Relaxed structures: Pm-3m BaMoO3(100) on Fm-3m TiN(100)

5 cells of BaMoO3(100) on 9 of TiN(100), with [02-1] along [011]; the film is strained by −0.4% and −0.4% in the plane and +0.5% along its normal. The learned potential PET-MAD placed the film on the substrate, for up to three pairs of terminations. DFT then relaxed up to 6 Å on each side of the interface, with the rest of the substrate held and the rest of the film rigid, and the same atoms of each slab alone.

The interface (15 Ba, 15 Mo, 54 N, 45 O and 54 Ti atoms), relaxed in r2SCAN+rVV10:
183
Lattice="8.9787 0 0 0 8.9787 0 0 0 36" pbc="T T F"
N 0.001 0 6.527
N 2.994 0 6.527
N 5.987 0 6.527
N 0.001 2.993 6.527
N 2.994 2.993 6.527
N 5.987 2.993 6.527
N 0.001 5.985 6.527
N 2.994 5.985 6.527
N 5.987 5.985 6.527
Ti 1.496 1.494 6.71
Ti 4.489 1.494 6.71
Ti 7.482 1.494 6.71
Ti 1.496 4.487 6.71
Ti 4.489 4.487 6.71
Ti 7.482 4.487 6.71
Ti 1.496 7.48 6.71
Ti 4.489 7.48 6.71
Ti 7.482 7.48 6.71
N 1.496 1.495 8.691
N 4.489 1.495 8.691
N 7.482 1.495 8.691
Ti 2.991 2.991 8.711
Ti 5.984 2.991 8.711
Ti 8.976 2.991 8.711
N 1.496 4.488 8.691
N 4.489 4.488 8.691
N 7.482 4.488 8.691
Ti 2.991 5.984 8.711
Ti 5.984 5.984 8.711
Ti 8.976 5.984 8.711
N 1.496 7.481 8.691
N 4.489 7.481 8.691
N 7.482 7.481 8.691
Ti 2.991 8.977 8.711
Ti 5.984 8.977 8.711
Ti 8.976 8.977 8.711
Ti 1.494 1.496 10.791
Ti 4.487 1.496 10.791
Ti 7.48 1.496 10.791
N -0.001 2.992 10.82
N 2.992 2.992 10.82
N 5.985 2.992 10.82
Ti 1.494 4.489 10.791
Ti 4.487 4.489 10.791
Ti 7.48 4.489 10.791
N -0.001 5.984 10.82
N 2.992 5.984 10.82
N 5.985 5.984 10.82
Ti 1.494 7.482 10.791
Ti 4.487 7.482 10.791
Ti 7.48 7.482 10.791
N -0.001 8.977 10.82
N 2.992 8.977 10.82
N 5.985 8.977 10.82
Ti 3.007 0.003 12.926
N 1.501 1.481 12.929
N 4.491 1.486 12.878
N 7.487 1.5 12.872
Ti 0.022 3.006 12.944
Ti 2.987 2.999 12.912
Ti 5.972 2.986 12.906
N 1.492 4.501 12.932
N 4.486 4.49 12.883
N 7.478 4.492 12.88
Ti 2.981 5.958 12.925
Ti 5.986 6.002 12.941
Ti 8.969 5.996 12.921
N 1.501 7.481 12.906
N 4.475 7.476 12.942
N 7.487 7.483 12.935
Ti 6 8.966 12.903
Ti 8.965 8.973 12.924
Ti 7.517 1.427 14.941
N 5.989 2.998 14.938
Ti 4.479 1.426 14.964
Ti 4.407 4.477 14.988
Ti 7.499 4.572 14.975
Ti 1.483 7.481 15.03
N 0.027 0.008 15.062
Ti 1.571 1.504 15.076
N 0 3.008 15.053
N 2.993 2.974 15.064
Ti 1.491 4.498 15.07
N 2.976 5.986 15.069
N 5.96 5.979 15.092
N 8.971 6.008 15.066
Ti 4.502 7.472 15.11
Ti 7.467 7.531 15.101
N 2.998 8.951 15.071
N 5.995 8.972 15.053
Ti 6.021 2.958 16.877
N 4.562 1.44 17.015
N 7.552 1.551 16.993
Ti 8.884 3.078 17.04
N 4.44 4.426 17.031
N 7.439 4.523 17.03
N 1.489 7.485 17.11
N 1.589 1.536 17.193
N 1.378 4.466 17.238
Ti 5.862 5.813 17.167
N 4.498 7.378 17.221
N 7.436 7.593 17.22
Ti 3.062 8.912 17.248
Ti 0.06 0.078 17.258
Ti 2.894 5.895 17.28
Ti 8.879 6.061 17.288
Ti 3.211 2.813 17.44
Ti 6.172 0.218 17.513
O 0.414 0.341 19.267
O 6.463 1.119 19.302
Mo 2.211 1.347 19.262
O 3.938 2.592 19.317
Mo 0.647 4.75 19.312
O 2.449 5.726 19.311
O 8.643 6.516 19.296
Mo 4.196 6.788 19.282
Mo 7.663 8.286 19.282
O 3.239 8.586 19.283
O 5.266 5.082 19.407
Mo 5.956 3.335 19.501
O 7.787 3.834 19.52
O 1.34 2.999 19.688
O 5.929 7.549 19.681
Ba 4.981 0.397 21.347
Ba 1.434 7.56 21.25
Ba 8.575 2.073 21.386
Ba 3.207 3.997 21.405
Ba 6.884 5.797 21.45
O 4.049 6.665 21.446
O 2.341 1.216 21.457
O 5.892 2.931 21.477
O 0.553 4.934 21.456
O 7.772 8.452 21.465
Mo 2.328 1.255 23.446
O 1.429 3.053 23.436
O 7.722 3.945 23.44
Mo 0.542 4.858 23.448
O 5.027 4.856 23.434
Mo 4.11 6.661 23.443
O 5.914 7.55 23.443
O 0.538 0.358 23.468
O 6.814 1.246 23.484
O 4.109 2.16 23.476
Mo 5.917 3.045 23.462
O 2.328 5.76 23.476
O 8.622 6.655 23.475
O 3.217 8.445 23.468
Mo 7.72 8.444 23.46
Ba 5.019 0.36 25.442
O 2.329 1.261 25.443
Ba 8.611 2.155 25.442
O 5.92 3.057 25.443
Ba 3.223 3.951 25.442
O 0.533 4.853 25.443
Ba 6.815 5.747 25.442
O 4.124 6.648 25.443
Ba 1.428 7.543 25.442
O 7.716 8.444 25.443
O 0.532 0.362 27.501
Mo 2.327 1.259 27.482
O 6.818 1.259 27.501
O 4.123 2.158 27.501
O 1.431 3.055 27.501
Mo 5.919 3.055 27.482
O 7.715 3.953 27.501
Mo 0.531 4.851 27.482
O 5.022 4.851 27.501
O 2.328 5.749 27.501
Mo 4.123 6.646 27.482
O 8.614 6.646 27.501
O 5.919 7.545 27.501
O 3.227 8.442 27.501
Mo 7.714 8.442 27.482
Ba 5.022 0.361 29.424
Ba 8.614 2.157 29.424
Ba 3.227 3.953 29.424
Ba 6.818 5.749 29.424
Ba 1.431 7.544 29.424
O 2.328 1.256 29.499
O 5.919 3.052 29.499
O 0.532 4.848 29.499
O 4.124 6.644 29.499
O 7.715 8.44 29.499

The strained slab of Pm-3m BaMoO3(100) alone (15 Ba, 15 Mo and 45 O atoms), relaxed in r2SCAN+rVV10:
75
Lattice="8.9787 0 0 0 8.9787 0 0 0 24" pbc="T T F"
O 0.591 0.349 6.974
O 6.876 1.247 6.975
O 4.182 2.144 6.974
O 1.489 3.043 6.975
O 7.774 3.94 6.974
O 5.08 4.838 6.975
O 2.386 5.736 6.974
O 8.672 6.634 6.975
O 5.978 7.532 6.974
O 3.285 8.43 6.975
Mo 2.386 1.247 7.051
Mo 5.978 3.042 7.051
Mo 0.591 4.838 7.051
Mo 4.182 6.634 7.051
Mo 7.774 8.43 7.051
Ba 5.08 0.349 8.917
Ba 8.671 2.144 8.917
Ba 3.284 3.94 8.917
Ba 6.876 5.736 8.917
Ba 1.488 7.532 8.917
O 2.387 1.247 9.006
O 5.978 3.042 9.006
O 0.591 4.838 9.006
O 4.183 6.634 9.006
O 7.774 8.43 9.006
O 0.591 0.348 11.006
Mo 2.387 1.246 11.02
O 6.876 1.246 11.006
O 4.183 2.144 11.006
O 1.489 3.042 11.006
Mo 5.978 3.042 11.02
O 7.774 3.94 11.006
Mo 0.591 4.838 11.02
O 5.08 4.838 11.006
O 2.387 5.736 11.006
Mo 4.183 6.634 11.02
O 8.672 6.634 11.006
O 5.978 7.531 11.006
O 3.285 8.429 11.006
Mo 7.774 8.429 11.02
Ba 5.079 0.346 12.996
O 2.388 1.248 12.998
Ba 8.67 2.142 12.996
O 5.98 3.044 12.998
Ba 3.283 3.938 12.996
O 0.592 4.839 12.998
Ba 6.874 5.734 12.996
O 4.184 6.635 12.998
Ba 1.487 7.529 12.996
O 7.775 8.431 12.998
Mo 2.387 1.246 15.037
Mo 5.978 3.042 15.037
Mo 0.591 4.837 15.037
Mo 4.182 6.633 15.037
Mo 7.774 8.429 15.037
O 0.592 0.349 15.055
O 6.878 1.246 15.055
O 4.183 2.144 15.055
O 1.491 3.042 15.055
O 7.774 3.94 15.055
O 5.082 4.838 15.055
O 2.387 5.736 15.055
O 8.674 6.633 15.055
O 5.979 7.532 15.055
O 3.286 8.429 15.055
Ba 5.082 0.348 16.978
Ba 8.674 2.144 16.978
Ba 3.286 3.94 16.978
Ba 6.878 5.736 16.978
Ba 1.491 7.531 16.978
O 2.387 1.243 17.054
O 5.979 3.039 17.054
O 0.592 4.835 17.054
O 4.183 6.631 17.054
O 7.775 8.426 17.054

The interface (15 Ba, 15 Mo, 54 N, 45 O and 54 Ti atoms), relaxed in r2SCAN+rVV10:
183
Lattice="8.9787 0 0 0 8.9787 0 0 0 38.4" pbc="T T F"
N 0.001 0 7.319
N 2.994 0 7.319
N 5.987 0 7.319
N 0.001 2.993 7.319
N 2.994 2.993 7.319
N 5.987 2.993 7.319
N 0.001 5.985 7.319
N 2.994 5.985 7.319
N 5.987 5.985 7.319
Ti 1.496 1.494 7.501
Ti 4.489 1.494 7.501
Ti 7.482 1.494 7.501
Ti 1.496 4.487 7.501
Ti 4.489 4.487 7.501
Ti 7.482 4.487 7.501
Ti 1.496 7.48 7.501
Ti 4.489 7.48 7.501
Ti 7.482 7.48 7.501
N 1.496 1.495 9.482
N 4.489 1.495 9.482
N 7.482 1.495 9.482
Ti 2.991 2.991 9.502
Ti 5.984 2.991 9.502
Ti 8.976 2.991 9.502
N 1.496 4.488 9.482
N 4.489 4.488 9.482
N 7.482 4.488 9.482
Ti 2.991 5.984 9.502
Ti 5.984 5.984 9.502
Ti 8.976 5.984 9.502
N 1.496 7.481 9.482
N 4.489 7.481 9.482
N 7.482 7.481 9.482
Ti 2.991 8.977 9.502
Ti 5.984 8.977 9.502
Ti 8.976 8.977 9.502
Ti 1.494 1.496 11.582
Ti 4.487 1.496 11.582
Ti 7.48 1.496 11.582
N -0.001 2.992 11.612
N 2.992 2.992 11.612
N 5.985 2.992 11.612
Ti 1.494 4.489 11.582
Ti 4.487 4.489 11.582
Ti 7.48 4.489 11.582
N -0.001 5.984 11.612
N 2.992 5.984 11.612
N 5.985 5.984 11.612
Ti 1.494 7.482 11.582
Ti 4.487 7.482 11.582
Ti 7.48 7.482 11.582
N -0.001 8.977 11.612
N 2.992 8.977 11.612
N 5.985 8.977 11.612
Ti 0.008 -0.001 13.717
Ti 5.975 0.001 13.715
N 1.493 1.498 13.676
N 4.489 1.498 13.676
N 7.481 1.492 13.67
Ti 2.992 2.984 13.715
Ti 5.991 2.995 13.725
Ti 8.973 2.997 13.722
N 1.499 4.489 13.667
N 4.484 4.488 13.67
N 7.481 4.489 13.675
Ti 2.993 5.996 13.718
Ti 5.985 5.977 13.722
Ti 8.972 5.983 13.72
N 1.492 7.48 13.677
N 4.49 7.481 13.676
N 7.479 7.485 13.667
Ti 2.989 8.977 13.735
N 2.993 0.003 15.84
N 5.995 0.004 15.798
Ti 1.506 1.47 15.769
Ti 4.467 1.482 15.769
Ti 7.49 1.526 15.756
N 0.009 2.99 15.812
N 2.985 3.003 15.798
N 5.978 2.981 15.817
Ti 1.47 4.499 15.75
Ti 4.519 4.48 15.756
Ti 7.474 4.485 15.772
N 0.002 5.994 15.809
N 2.996 5.973 15.803
N 5.975 5.993 15.813
Ti 1.521 7.5 15.771
Ti 4.466 7.505 15.769
Ti 7.474 7.456 15.75
N 8.965 8.973 15.803
Ti 6.003 0.016 17.74
Ti 2.97 3.01 17.74
Ti 0.018 3.013 17.777
Ti 5.999 2.97 17.789
Ti 3.013 5.966 17.751
Ti 5.964 5.98 17.778
Ti 8.967 6.001 17.769
Ti 8.957 8.952 17.75
Ti 2.986 0.009 17.85
N 1.478 1.506 18.029
N 4.49 1.509 18.026
N 7.5 1.48 17.978
N 1.508 4.507 17.958
N 4.475 4.469 17.977
N 7.482 4.493 18.049
N 1.49 7.466 18.036
N 4.501 7.485 18.029
N 7.461 7.491 17.958
O 2.917 0.147 21.034
Ba 0.235 1.088 20.974
Ba 3.846 2.842 20.976
Ba 7.408 4.644 21.002
Ba 1.981 6.473 20.978
Ba 5.579 8.205 20.978
O 6.492 1.991 21.078
O 1.089 3.739 21.085
O 4.728 5.557 21.083
O 8.313 7.329 21.087
Mo 2.913 0.161 23.017
O 7.4 0.163 23.022
O 4.705 1.057 23.023
O 2.018 1.954 23.023
Mo 6.502 1.952 23.023
O 8.3 2.849 23.047
Mo 1.122 3.75 23.023
O 5.599 3.751 23.047
O 2.912 4.648 23.024
Mo 4.702 5.549 23.024
O 0.224 5.551 23.046
O 6.501 6.454 23.044
O 3.809 7.347 23.029
Mo 8.299 7.352 23.024
O 1.119 8.246 23.029
O 2.912 0.163 25.068
Ba 0.22 1.06 25.052
O 6.503 1.949 25.072
Ba 3.81 2.853 25.053
O 1.124 3.752 25.072
Ba 7.402 4.651 25.051
O 4.701 5.548 25.072
Ba 2.013 6.448 25.052
O 8.298 7.351 25.073
Ba 5.604 8.242 25.053
Mo 2.912 0.161 27.049
Mo 6.503 1.957 27.049
Mo 1.116 3.753 27.049
Mo 4.707 5.548 27.049
Mo 8.299 7.344 27.049
O 7.403 0.162 27.061
O 4.708 1.059 27.062
O 2.016 1.958 27.061
O 8.3 2.855 27.062
O 5.607 3.754 27.061
O 2.912 4.651 27.062
O 0.22 5.549 27.061
O 6.504 6.446 27.062
O 3.811 7.345 27.061
O 1.117 8.242 27.062
O 2.912 0.159 29.086
Ba 0.217 1.058 29.145
O 6.504 1.954 29.086
Ba 3.809 2.854 29.145
O 1.117 3.75 29.086
Ba 7.4 4.65 29.145
O 4.708 5.546 29.086
Ba 2.013 6.446 29.145
O 8.3 7.342 29.086
Ba 5.605 8.241 29.145
Mo 2.913 0.163 31.023
Mo 6.505 1.958 31.023
Mo 1.118 3.754 31.023
Mo 4.709 5.55 31.023
Mo 8.3 7.345 31.023
O 7.402 0.162 31.11
O 4.706 1.059 31.107
O 2.015 1.958 31.11
O 8.298 2.854 31.107
O 5.607 3.754 31.11
O 2.91 4.65 31.107
O 0.219 5.549 31.11
O 6.502 6.446 31.107
O 3.811 7.345 31.11
O 1.115 8.242 31.107

The strained slab of Pm-3m BaMoO3(100) alone (15 Ba, 15 Mo and 45 O atoms), relaxed in r2SCAN+rVV10:
75
Lattice="8.9787 0 0 0 8.9787 0 0 0 24" pbc="T T F"
O 2.912 0.164 6.964
Ba 0.218 1.063 7.025
O 6.503 1.96 6.964
Ba 3.81 2.859 7.025
O 1.116 3.756 6.964
Ba 7.401 4.654 7.025
O 4.708 5.552 6.964
Ba 2.014 6.45 7.025
O 8.299 7.347 6.964
Ba 5.605 8.246 7.025
Mo 2.912 0.165 8.971
O 7.401 0.165 8.967
O 4.707 1.063 8.967
O 2.014 1.961 8.967
Mo 6.503 1.961 8.971
O 8.299 2.859 8.967
Mo 1.116 3.757 8.971
O 5.605 3.757 8.967
O 2.912 4.654 8.967
O 0.218 5.552 8.967
Mo 4.707 5.552 8.971
O 6.503 6.45 8.967
O 3.81 7.348 8.967
Mo 8.299 7.348 8.971
O 1.116 8.246 8.967
O 2.911 0.166 11.018
Ba 0.218 1.063 11.013
O 6.503 1.961 11.018
Ba 3.809 2.859 11.013
O 1.116 3.757 11.018
Ba 7.401 4.655 11.013
O 4.707 5.553 11.018
Ba 2.014 6.45 11.013
O 8.299 7.348 11.018
Ba 5.605 8.246 11.013
Mo 2.911 0.166 12.993
O 7.402 0.167 13.005
O 4.708 1.063 13.006
O 2.015 1.962 13.005
Mo 6.503 1.961 12.993
O 8.299 2.859 13.006
Mo 1.115 3.757 12.993
O 5.607 3.758 13.005
O 2.912 4.655 13.006
O 0.219 5.554 13.005
Mo 4.707 5.553 12.993
O 6.503 6.451 13.006
O 3.811 7.35 13.005
Mo 8.298 7.349 12.993
O 1.116 8.246 13.006
O 2.912 0.163 15.03
O 6.503 1.959 15.03
O 1.116 3.755 15.03
O 4.708 5.55 15.03
O 8.299 7.346 15.03
Ba 0.217 1.063 15.089
Ba 3.808 2.858 15.089
Ba 7.4 4.654 15.089
Ba 2.013 6.45 15.089
Ba 5.604 8.246 15.089
Mo 2.913 0.167 16.967
Mo 6.504 1.963 16.967
Mo 1.117 3.759 16.967
Mo 4.709 5.554 16.967
Mo 8.3 7.35 16.967
O 7.402 0.167 17.054
O 4.706 1.063 17.051
O 2.015 1.962 17.054
O 8.297 2.859 17.051
O 5.606 3.758 17.054
O 2.91 4.655 17.051
O 0.219 5.554 17.054
O 6.501 6.45 17.051
O 3.811 7.35 17.054
O 1.114 8.246 17.051
